Relaxed structures: P63/mmc Mg(0001) on P4/nmm TmOI(001)

14 cells of Mg(0001) on 8 of TmOI(001), with [1-100] along [110]; the film is strained by +0.1% and −0.9% in the plane and +0.3% along its normal. The learned potential PET-MAD placed the film on the substrate, for up to three pairs of terminations. DFT then relaxed up to 6 Å on each side of the interface, with the rest of the substrate held and the rest of the film rigid, and the same atoms of each slab alone.

The interface (I32Mg70O32Tm32), relaxed in r2SCAN+rVV10:
166
Lattice="3.8527 3.8527 0 -15.4109 15.4109 0 0 0 43.2" pbc="T T F"
I -1.927 3.851 6.931
I 1.925 3.851 6.931
I -5.78 7.704 6.931
I -1.927 7.704 6.931
I -9.633 11.557 6.931
I -5.78 11.557 6.931
I -13.485 15.41 6.931
I -9.633 15.41 6.931
Tm 0.001 1.924 8.851
Tm -3.852 5.777 8.851
Tm 0.001 5.777 8.851
Tm -7.705 9.63 8.851
Tm -3.852 9.63 8.851
Tm -11.557 13.482 8.851
Tm -7.705 13.482 8.851
Tm -11.557 17.335 8.851
O 0.001 -0.002 9.966
O 1.927 1.925 9.966
O -3.851 3.851 9.966
O 0.001 3.851 9.966
O -1.926 5.778 9.966
O 1.927 5.777 9.966
O -7.704 7.704 9.966
O -3.851 7.704 9.966
O -5.778 9.63 9.966
O -1.926 9.63 9.966
O -11.557 11.557 9.966
O -7.704 11.557 9.966
O -9.631 13.483 9.966
O -5.778 13.483 9.966
O -11.557 15.409 9.966
O -9.631 17.336 9.966
Tm -1.926 3.853 11.078
Tm 1.926 3.853 11.078
Tm -5.779 7.705 11.078
Tm -1.926 7.705 11.078
Tm -9.632 11.558 11.078
Tm -5.779 11.558 11.078
Tm -13.485 15.411 11.078
Tm -9.632 15.411 11.078
I 0 1.926 12.971
I -3.853 5.779 12.971
I 0 5.779 12.971
I -7.705 9.632 12.971
I -3.853 9.632 12.971
I -11.558 13.485 12.971
I -7.705 13.485 12.971
I -11.558 17.337 12.971
I -1.926 3.853 16.208
I 1.926 3.853 16.208
I -5.779 7.705 16.208
I -1.926 7.705 16.208
I -9.632 11.558 16.208
I -5.779 11.558 16.208
I -13.485 15.411 16.208
I -9.632 15.411 16.208
Tm 0 1.927 18.089
Tm -3.853 5.779 18.088
Tm 0 5.779 18.089
Tm -7.705 9.632 18.088
Tm -3.853 9.632 18.089
Tm -11.558 13.484 18.089
Tm -7.706 13.485 18.088
Tm -11.558 17.337 18.088
O 0 0 19.144
O -1.926 1.926 19.146
O 1.927 1.926 19.145
O -3.853 3.853 19.145
O 0 3.853 19.146
O -5.779 5.779 19.145
O -1.926 5.779 19.145
O -7.705 7.706 19.146
O -3.853 7.705 19.145
O -9.632 9.632 19.144
O -5.779 9.632 19.145
O -11.558 11.558 19.145
O -7.705 11.558 19.144
O -13.485 13.484 19.145
O -9.631 13.484 19.146
O -11.558 15.411 19.145
Tm -1.927 3.853 20.2
Tm 1.927 3.852 20.2
Tm -5.779 7.706 20.2
Tm -1.926 7.705 20.2
Tm -9.631 11.558 20.2
Tm -5.78 11.559 20.2
Tm -13.485 15.411 20.2
Tm -9.632 15.411 20.2
I 0.003 1.923 22.086
I -3.85 5.778 22.085
I -0.002 5.78 22.086
I -7.707 9.633 22.085
I -3.852 9.63 22.086
I -11.559 13.484 22.086
I -7.702 13.482 22.085
I -11.557 17.337 22.085
Mg 0.776 1.236 25.936
Mg -3.627 5.641 25.917
Mg -0.602 6.467 25.933
Mg -2.8 8.665 25.946
Mg -8.031 10.045 25.921
Mg -7.205 13.071 25.925
Mg -12.437 14.449 25.943
Mg -11.608 17.475 25.916
Mg -1.43 3.441 25.958
Mg 1.601 4.262 25.959
Mg -5.83 7.84 25.961
Mg -5.007 10.871 25.953
Mg -10.231 12.242 25.953
Mg -9.41 15.273 25.96
Mg 0.326 2.989 28.59
Mg 3.357 3.816 28.588
Mg -1.875 5.197 28.589
Mg 1.15 6.018 28.59
Mg -4.074 7.392 28.589
Mg -1.045 8.222 28.589
Mg -6.281 9.597 28.589
Mg -3.253 10.419 28.59
Mg -8.475 11.798 28.588
Mg -5.451 12.627 28.588
Mg -10.683 13.997 28.59
Mg -7.653 14.822 28.589
Mg -12.88 16.204 28.588
Mg -9.857 17.029 28.588
Mg 0.772 1.236 31.198
Mg -1.429 3.438 31.198
Mg 1.598 4.263 31.198
Mg -3.631 5.639 31.198
Mg -0.604 6.465 31.198
Mg -5.832 7.841 31.198
Mg -2.805 8.666 31.198
Mg -8.034 10.042 31.198
Mg -5.007 10.868 31.198
Mg -10.235 12.244 31.198
Mg -7.208 13.069 31.198
Mg -12.437 14.445 31.198
Mg -9.41 15.271 31.198
Mg -11.611 17.472 31.198
Mg 0.321 2.983 33.799
Mg 3.348 3.809 33.799
Mg -1.881 5.184 33.799
Mg 1.146 6.01 33.799
Mg -4.082 7.386 33.799
Mg -1.055 8.212 33.799
Mg -6.284 9.588 33.799
Mg -3.257 10.413 33.799
Mg -8.485 11.789 33.799
Mg -5.458 12.615 33.799
Mg -10.687 13.991 33.799
Mg -7.66 14.816 33.799
Mg -12.889 16.192 33.799
Mg -9.861 17.018 33.799
Mg 0.771 1.234 36.422
Mg -1.431 3.436 36.422
Mg 1.596 4.261 36.422
Mg -3.632 5.637 36.422
Mg -0.605 6.463 36.422
Mg -5.834 7.839 36.422
Mg -2.807 8.664 36.422
Mg -8.035 10.04 36.422
Mg -5.008 10.866 36.422
Mg -10.237 12.242 36.422
Mg -7.21 13.068 36.422
Mg -12.438 14.444 36.422
Mg -9.411 15.269 36.422
Mg -11.613 17.471 36.422

The strained slab of P63/mmc Mg(0001) alone (Mg70), relaxed in r2SCAN+rVV10:
70
Lattice="3.8527 3.8527 0 -15.4109 15.4109 0 0 0 24" pbc="T T F"
Mg 0.772 1.24 6.78
Mg -1.429 3.441 6.783
Mg 1.598 4.267 6.782
Mg -3.629 5.643 6.782
Mg -0.603 6.469 6.78
Mg -5.832 7.844 6.784
Mg -2.804 8.671 6.782
Mg -8.033 10.047 6.781
Mg -5.007 10.872 6.783
Mg -10.236 12.248 6.782
Mg -7.206 13.073 6.78
Mg -12.437 14.449 6.781
Mg -9.41 15.274 6.782
Mg -11.611 17.477 6.781
Mg 0.329 2.996 9.403
Mg 3.357 3.822 9.4
Mg -1.872 5.2 9.4
Mg 1.154 6.023 9.403
Mg -4.073 7.399 9.402
Mg -1.045 8.226 9.4
Mg -6.276 9.6 9.402
Mg -3.25 10.425 9.402
Mg -8.475 11.803 9.4
Mg -5.449 12.63 9.4
Mg -10.679 14.003 9.402
Mg -7.651 14.829 9.402
Mg -12.878 16.207 9.401
Mg -9.853 17.031 9.401
Mg 0.775 1.241 11.997
Mg -1.426 3.443 11.997
Mg 1.601 4.268 11.997
Mg -3.628 5.644 11.997
Mg -0.601 6.47 11.997
Mg -5.829 7.846 11.997
Mg -2.802 8.671 11.997
Mg -8.031 10.047 11.997
Mg -5.004 10.873 11.997
Mg -10.232 12.249 11.997
Mg -7.205 13.075 11.997
Mg -12.434 14.451 11.997
Mg -9.407 15.276 11.997
Mg -11.608 17.478 11.997
Mg 0.324 2.988 14.598
Mg 3.351 3.814 14.598
Mg -1.878 5.19 14.598
Mg 1.149 6.015 14.598
Mg -4.079 7.391 14.598
Mg -1.052 8.217 14.598
Mg -6.281 9.593 14.598
Mg -3.254 10.418 14.598
Mg -8.482 11.794 14.598
Mg -5.455 12.62 14.598
Mg -10.684 13.996 14.598
Mg -7.657 14.822 14.598
Mg -12.886 16.198 14.598
Mg -9.858 17.023 14.598
Mg 0.774 1.239 17.22
Mg -1.428 3.441 17.22
Mg 1.599 4.267 17.22
Mg -3.629 5.643 17.22
Mg -0.602 6.468 17.22
Mg -5.831 7.844 17.22
Mg -2.804 8.67 17.22
Mg -8.032 10.046 17.22
Mg -5.005 10.871 17.22
Mg -10.234 12.247 17.22
Mg -7.207 13.073 17.22
Mg -12.435 14.449 17.22
Mg -9.408 15.274 17.22
Mg -11.61 17.476 17.22
